Relaxed structures from a DFT study of RuCp2 adsorbed on Ru/Si-terminated CsCl-type RuSi(110)

They can include metastable forms and reference structures, such as a clean host or a free molecule. Learned potentials proposed many of the starting structures, and made any amorphous part.

A slab (C10H10Ru57Si56), relaxed in rev-vdW-DF2 with the first 56 atoms held:
133
Lattice="14.3579 0 0 -4.786 11.8446 0 0 0 27.5" pbc="T T F"
Si 3.59 0 6
Si 10.768 0 6
Ru 1.196 0.846 6
Ru 8.375 0.846 6
Si 5.982 1.692 6
Si 13.161 1.692 6
Ru 3.59 2.538 6
Ru 10.768 2.538 6
Si 1.196 3.384 6
Si 8.375 3.384 6
Ru -1.196 4.23 6
Ru 5.982 4.23 6
Si 3.59 5.076 6
Si 10.768 5.076 6
Ru 1.196 5.922 6
Ru 8.375 5.922 6
Si -1.196 6.768 6
Si 5.982 6.768 6
Ru 3.59 7.614 6
Ru 10.768 7.614 6
Si 1.197 8.46 6
Si 8.375 8.46 6
Ru -1.196 9.306 6
Ru 5.982 9.306 6
Si -3.59 10.152 6
Si 3.59 10.152 6
Ru 1.197 10.999 6
Ru 8.375 10.999 6
Si 0 0 8.072
Si 7.179 0 8.072
Ru 4.786 0.846 8.072
Ru 11.965 0.846 8.072
Si 2.393 1.692 8.072
Si 9.572 1.692 8.072
Ru 0 2.538 8.072
Ru 7.179 2.538 8.072
Si 4.786 3.384 8.072
Si 11.965 3.384 8.072
Ru 2.393 4.23 8.072
Ru 9.572 4.23 8.072
Si 0 5.076 8.072
Si 7.179 5.076 8.072
Ru -2.393 5.922 8.072
Ru 4.786 5.922 8.072
Si 2.393 6.768 8.072
Si 9.572 6.768 8.072
Ru 0 7.614 8.072
Ru 7.179 7.614 8.072
Si -2.393 8.46 8.072
Si 4.786 8.46 8.072
Ru 2.393 9.306 8.072
Ru 9.572 9.306 8.072
Si 0 10.152 8.072
Si 7.179 10.152 8.072
Ru -2.393 10.999 8.072
Ru 4.786 10.999 8.072
Ru 1.189 0.842 10.084
Ru 8.397 0.816 10.109
Ru 3.588 2.531 10.087
Ru 10.763 2.536 10.09
Ru -1.202 4.231 10.083
Ru 5.979 4.23 10.079
Ru 1.2 5.923 10.082
Ru 8.378 5.92 10.086
Ru 3.6 7.609 10.085
Ru 10.77 7.618 10.084
Ru -1.192 9.309 10.085
Ru 5.95 9.349 10.126
Ru 1.201 11.004 10.087
Ru 8.372 10.986 10.085
Si 3.589 -0.001 10.184
Si 10.772 0.01 10.208
Si 5.979 1.694 10.184
Si 13.167 1.698 10.176
Si 1.197 3.385 10.184
Si 8.373 3.389 10.184
Si 3.589 5.071 10.186
Si 10.77 5.08 10.187
Si -1.196 6.767 10.186
Si 5.986 6.758 10.183
Si 1.192 8.455 10.174
Si 8.383 8.456 10.184
Si -3.587 10.153 10.186
Si 3.579 10.152 10.208
Ru 4.781 0.842 12.128
Ru 12.003 0.857 12.117
Ru 0.003 2.55 12.122
Ru 7.174 2.549 12.115
Ru 2.392 4.228 12.123
Ru 9.574 4.235 12.127
Ru -2.395 5.927 12.124
Ru 4.79 5.901 12.125
Ru 0.001 7.611 12.121
Ru 7.173 7.621 12.113
Ru 2.373 9.276 12.116
Ru 9.589 9.3 12.128
Ru -2.391 11.003 12.122
Si 7.147 0.008 12.243
Si 4.763 8.41 12.214
Si 7.226 10.153 12.219
Ru 4.762 11.042 12.236
Si 0.026 0.016 12.299
Si 2.387 1.694 12.298
Si 9.577 1.727 12.251
Si 4.777 3.368 12.292
Si 11.977 3.399 12.302
Si -0.001 5.079 12.296
Si 7.186 5.084 12.3
Si 2.38 6.748 12.307
Si 9.565 6.772 12.294
Si -2.376 8.463 12.289
Si -0.014 10.141 12.307
H 5.147 10.223 14.003
C 4.808 11.09 14.65
H 11.546 0.329 15.02
H 2.711 10.445 15.193
C 10.541 0.081 15.358
C 3.605 11.01 15.449
H 6.263 7.659 15.473
C 6.105 8.171 16.421
C 9.899 0.551 16.544
Ru 5.273 10.199 16.582
C 3.795 11.834 16.601
H 8.053 9.25 16.734
H 4.008 7.571 16.97
C 7.05 9.02 17.084
C 4.909 8.131 17.208
H 10.336 1.224 17.278
H 7.849 0.164 17.384
C 6.44 9.503 18.289
C 5.115 8.954 18.365
H 6.902 10.16 19.02
H 4.399 9.122 19.165

A slab (C10H10Ru57Si56), relaxed in rev-vdW-DF2 with the first 56 atoms held:
133
Lattice="14.3579 0 0 -4.786 11.8446 0 0 0 27.5" pbc="T T F"
Si 3.59 0 6
Si 10.768 0 6
Ru 1.196 0.846 6
Ru 8.375 0.846 6
Si 5.982 1.692 6
Si 13.161 1.692 6
Ru 3.59 2.538 6
Ru 10.768 2.538 6
Si 1.196 3.384 6
Si 8.375 3.384 6
Ru -1.196 4.23 6
Ru 5.982 4.23 6
Si 3.59 5.076 6
Si 10.768 5.076 6
Ru 1.196 5.922 6
Ru 8.375 5.922 6
Si -1.196 6.768 6
Si 5.982 6.768 6
Ru 3.59 7.614 6
Ru 10.768 7.614 6
Si 1.197 8.46 6
Si 8.375 8.46 6
Ru -1.196 9.306 6
Ru 5.982 9.306 6
Si -3.59 10.152 6
Si 3.59 10.152 6
Ru 1.197 10.999 6
Ru 8.375 10.999 6
Si 0 0 8.072
Si 7.179 0 8.072
Ru 4.786 0.846 8.072
Ru 11.965 0.846 8.072
Si 2.393 1.692 8.072
Si 9.572 1.692 8.072
Ru 0 2.538 8.072
Ru 7.179 2.538 8.072
Si 4.786 3.384 8.072
Si 11.965 3.384 8.072
Ru 2.393 4.23 8.072
Ru 9.572 4.23 8.072
Si 0 5.076 8.072
Si 7.179 5.076 8.072
Ru -2.393 5.922 8.072
Ru 4.786 5.922 8.072
Si 2.393 6.768 8.072
Si 9.572 6.768 8.072
Ru 0 7.614 8.072
Ru 7.179 7.614 8.072
Si -2.393 8.46 8.072
Si 4.786 8.46 8.072
Ru 2.393 9.306 8.072
Ru 9.572 9.306 8.072
Si 0 10.152 8.072
Si 7.179 10.152 8.072
Ru -2.393 10.999 8.072
Ru 4.786 10.999 8.072
Ru 1.196 0.843 10.086
Ru 8.369 0.846 10.086
Ru 3.589 2.537 10.084
Ru 10.765 2.539 10.082
Ru -1.19 4.231 10.082
Ru 5.983 4.232 10.085
Ru 1.205 5.923 10.088
Ru 8.377 5.926 10.084
Ru 3.569 7.643 10.113
Ru 10.774 7.618 10.085
Ru -1.191 9.313 10.086
Ru 5.979 9.298 10.086
Ru 1.215 10.975 10.107
Ru 8.37 10.996 10.084
Si 3.584 0.002 10.184
Si 10.773 0.005 10.175
Si 5.981 1.698 10.184
Si 13.161 1.693 10.185
Si 1.196 3.38 10.186
Si 8.376 3.387 10.185
Si 3.592 5.069 10.184
Si 10.768 5.074 10.185
Si -1.202 6.763 10.176
Si 5.988 6.766 10.185
Si 1.195 8.46 10.205
Si 8.377 8.461 10.185
Si -3.592 10.152 10.183
Si 3.591 10.154 10.209
Ru 4.787 0.845 12.118
Ru 11.964 0.852 12.121
Ru -0.002 2.535 12.124
Ru 7.179 2.548 12.124
Ru 2.396 4.214 12.125
Ru 9.57 4.231 12.123
Ru 4.783 5.928 12.117
Ru 11.961 5.913 12.122
Ru -0.027 7.591 12.117
Ru 7.193 7.61 12.126
Ru 9.571 9.309 12.122
Ru -2.405 10.995 12.126
Ru 4.815 11.017 12.118
Si 7.193 0.032 12.236
Si 2.378 6.729 12.227
Si 4.828 8.467 12.232
Ru 2.382 9.316 12.208
Si -0.034 10.158 12.228
Si 14.346 -0.001 12.295
Si 2.389 1.678 12.289
Si 9.581 1.706 12.306
Si 4.79 3.388 12.295
Si 11.962 3.382 12.296
Si -0.012 5.059 12.298
Si 7.178 5.083 12.291
Si 9.584 6.768 12.293
Si -2.414 8.445 12.3
Si 7.197 10.165 12.303
H 3.126 8.454 14.632
C 2.369 9.21 14.842
H 0.461 7.994 14.969
C 0.976 8.939 15.139
C 2.64 10.574 15.248
H 3.602 11.077 15.171
C 0.389 10.147 15.634
C 1.412 11.151 15.701
H -0.657 10.285 15.894
H 6.059 0.335 16.022
Ru 1.963 9.47 17
H 3.995 7.553 17.904
H 1.396 6.892 18.292
C 3.218 8.214 18.28
C 1.843 7.865 18.481
H 4.322 10.146 18.619
C 3.391 9.587 18.653
C 1.162 9.025 18.975
C 2.119 10.09 19.08
H 0.107 9.087 19.231
H 1.915 11.098 19.432

A slab (C10H10Ru57Si56), relaxed in rev-vdW-DF2 with the first 56 atoms held:
133
Lattice="14.3579 0 0 -4.786 11.8446 0 0 0 27.5" pbc="T T F"
Si 3.59 0 6
Si 10.768 0 6
Ru 1.196 0.846 6
Ru 8.375 0.846 6
Si 5.982 1.692 6
Si 13.161 1.692 6
Ru 3.59 2.538 6
Ru 10.768 2.538 6
Si 1.196 3.384 6
Si 8.375 3.384 6
Ru -1.196 4.23 6
Ru 5.982 4.23 6
Si 3.59 5.076 6
Si 10.768 5.076 6
Ru 1.196 5.922 6
Ru 8.375 5.922 6
Si -1.196 6.768 6
Si 5.982 6.768 6
Ru 3.59 7.614 6
Ru 10.768 7.614 6
Si 1.197 8.46 6
Si 8.375 8.46 6
Ru -1.196 9.306 6
Ru 5.982 9.306 6
Si -3.59 10.152 6
Si 3.59 10.152 6
Ru 1.197 10.999 6
Ru 8.375 10.999 6
Si 0 0 8.072
Si 7.179 0 8.072
Ru 4.786 0.846 8.072
Ru 11.965 0.846 8.072
Si 2.393 1.692 8.072
Si 9.572 1.692 8.072
Ru 0 2.538 8.072
Ru 7.179 2.538 8.072
Si 4.786 3.384 8.072
Si 11.965 3.384 8.072
Ru 2.393 4.23 8.072
Ru 9.572 4.23 8.072
Si 0 5.076 8.072
Si 7.179 5.076 8.072
Ru -2.393 5.922 8.072
Ru 4.786 5.922 8.072
Si 2.393 6.768 8.072
Si 9.572 6.768 8.072
Ru 0 7.614 8.072
Ru 7.179 7.614 8.072
Si -2.393 8.46 8.072
Si 4.786 8.46 8.072
Ru 2.393 9.306 8.072
Ru 9.572 9.306 8.072
Si 0 10.152 8.072
Si 7.179 10.152 8.072
Ru -2.393 10.999 8.072
Ru 4.786 10.999 8.072
Ru 1.194 0.845 10.085
Ru 8.382 0.836 10.095
Ru 3.589 2.536 10.085
Ru 10.764 2.539 10.087
Ru -1.197 4.23 10.082
Ru 5.982 4.231 10.086
Ru 1.201 5.922 10.086
Ru 8.375 5.925 10.085
Ru 3.589 7.619 10.09
Ru 10.771 7.616 10.085
Ru -1.193 9.31 10.086
Ru 5.974 9.315 10.095
Ru 1.202 10.997 10.09
Ru 8.372 10.994 10.087
Si 3.586 0 10.184
Si 10.768 0 10.194
Si 5.979 1.694 10.185
Si 13.162 1.694 10.18
Si 1.196 3.384 10.187
Si 8.375 3.389 10.184
Si 3.589 5.072 10.185
Si 10.77 5.078 10.186
Si -1.196 6.767 10.182
Si 5.985 6.764 10.185
Si 1.196 8.459 10.186
Si 8.379 8.46 10.185
Si -3.589 10.153 10.186
Si 3.589 10.154 10.195
Ru 4.779 0.843 12.123
Ru 11.975 0.854 12.123
Ru -0.004 2.54 12.122
Ru 7.183 2.541 12.119
Ru 2.394 4.223 12.124
Ru 9.57 4.24 12.124
Ru -2.389 5.921 12.123
Ru 4.783 5.916 12.123
Ru -0.006 7.609 12.123
Ru 7.181 7.618 12.123
Ru 2.381 9.297 12.135
Ru 9.58 9.303 12.124
Ru -2.398 11.002 12.124
Si 7.163 0.008 12.245
Si 4.791 8.441 12.229
Ru 4.792 11 12.154
Si 0.003 0.005 12.297
Si 2.385 1.688 12.291
Si 9.588 1.712 12.266
Si 4.788 3.377 12.289
Si 11.966 3.389 12.296
Si 0.001 5.074 12.293
Si 7.177 5.08 12.293
Si 2.38 6.753 12.288
Si 9.578 6.773 12.289
Si -2.389 8.458 12.295
Si -0.019 10.144 12.283
Si 7.204 10.161 12.273
H 4.275 8.659 15.191
C 4.501 10.905 15.238
H 5.577 11.048 15.155
C 3.814 9.64 15.281
C 8.308 0.099 15.424
H 8.506 1.169 15.431
C 2.411 9.902 15.447
H 1.624 9.154 15.504
C 2.234 11.324 15.544
H 1.285 11.843 15.66
Ru 3.511 10.658 17.184
H 4.815 8.554 18.768
H 5.967 11.007 18.756
C 4.296 9.504 18.867
C 4.906 10.801 18.862
C 2.883 9.681 19.032
C 3.87 11.78 19.024
H 8.795 1.012 19.066
H 2.141 8.887 19.079
C 2.619 11.087 19.129
H 1.643 11.544 19.264

A slab (C10H10Ru57Si56), relaxed in rev-vdW-DF2 with the first 56 atoms held:
133
Lattice="14.3579 0 0 -4.786 11.8446 0 0 0 27.5" pbc="T T F"
Si 3.59 0 6
Si 10.768 0 6
Ru 1.196 0.846 6
Ru 8.375 0.846 6
Si 5.982 1.692 6
Si 13.161 1.692 6
Ru 3.59 2.538 6
Ru 10.768 2.538 6
Si 1.196 3.384 6
Si 8.375 3.384 6
Ru -1.196 4.23 6
Ru 5.982 4.23 6
Si 3.59 5.076 6
Si 10.768 5.076 6
Ru 1.196 5.922 6
Ru 8.375 5.922 6
Si -1.196 6.768 6
Si 5.982 6.768 6
Ru 3.59 7.614 6
Ru 10.768 7.614 6
Si 1.197 8.46 6
Si 8.375 8.46 6
Ru -1.196 9.306 6
Ru 5.982 9.306 6
Si -3.59 10.152 6
Si 3.59 10.152 6
Ru 1.197 10.999 6
Ru 8.375 10.999 6
Si 0 0 8.072
Si 7.179 0 8.072
Ru 4.786 0.846 8.072
Ru 11.965 0.846 8.072
Si 2.393 1.692 8.072
Si 9.572 1.692 8.072
Ru 0 2.538 8.072
Ru 7.179 2.538 8.072
Si 4.786 3.384 8.072
Si 11.965 3.384 8.072
Ru 2.393 4.23 8.072
Ru 9.572 4.23 8.072
Si 0 5.076 8.072
Si 7.179 5.076 8.072
Ru -2.393 5.922 8.072
Ru 4.786 5.922 8.072
Si 2.393 6.768 8.072
Si 9.572 6.768 8.072
Ru 0 7.614 8.072
Ru 7.179 7.614 8.072
Si -2.393 8.46 8.072
Si 4.786 8.46 8.072
Ru 2.393 9.306 8.072
Ru 9.572 9.306 8.072
Si 0 10.152 8.072
Si 7.179 10.152 8.072
Ru -2.393 10.999 8.072
Ru 4.786 10.999 8.072
Ru 1.193 0.838 10.086
Ru 8.382 0.852 10.086
Ru 3.584 2.535 10.084
Ru 10.787 2.515 10.107
Ru -1.202 4.23 10.086
Ru 5.982 4.227 10.086
Ru 1.194 5.923 10.082
Ru 8.375 5.921 10.084
Ru 3.596 7.615 10.083
Ru 10.77 7.616 10.085
Ru -1.194 9.31 10.084
Ru 5.991 9.307 10.089
Ru 1.203 11.002 10.085
Ru 8.355 11.027 10.113
Si 3.591 0 10.185
Si 10.767 0 10.205
Si 5.98 1.691 10.183
Si 13.162 1.694 10.209
Si 1.2 3.388 10.175
Si 8.37 3.386 10.184
Si 3.589 5.077 10.185
Si 10.767 5.083 10.184
Si -1.196 6.771 10.185
Si 5.982 6.763 10.186
Si 1.196 8.459 10.184
Si 8.378 8.453 10.184
Si 3.584 10.147 10.177
Si -3.584 10.15 10.185
Ru 4.785 0.848 12.122
Ru 7.167 2.535 12.126
Ru 0.028 2.555 12.119
Ru 2.391 4.236 12.121
Ru 9.573 4.23 12.118
Ru -2.393 5.932 12.124
Ru 4.783 5.918 12.124
Ru -0.002 7.615 12.123
Ru 7.181 7.598 12.125
Ru 2.388 9.297 12.122
Ru 9.569 9.312 12.117
Ru -2.379 10.993 12.126
Ru 4.76 10.975 12.118
Si 0.041 0.007 12.234
Ru 11.952 0.855 12.207
Si 9.537 1.698 12.228
Si 11.98 3.416 12.238
Si 7.166 10.113 12.226
Si 2.41 1.704 12.303
Si 4.774 3.383 12.295
Si 0.008 5.089 12.307
Si 7.174 5.062 12.289
Si 2.389 6.766 12.296
Si 9.575 6.772 12.295
Si 4.773 8.443 12.297
Si -2.394 8.467 12.292
Si 0.011 10.151 12.293
Si 2.371 11.829 12.299
H 12.711 0.023 14.636
C 11.912 0.734 14.851
H 5.288 11.256 14.959
C 10.534 0.383 15.138
H 13.036 2.664 15.198
C 12.104 2.107 15.267
C 9.879 1.552 15.639
C 10.844 2.611 15.718
H 8.825 1.629 15.895
H 10.647 3.629 16.047
Ru 11.482 0.955 17.008
H 8.757 10.91 17.903
H 6.17 10.222 18.317
C 7.976 11.564 18.283
C 6.607 11.2 18.498
C 12.923 1.096 18.648
H -0.511 1.665 18.602
C 10.703 0.51 18.992
C 11.649 1.587 19.085
H 9.65 0.561 19.257
H 11.438 2.594 19.433
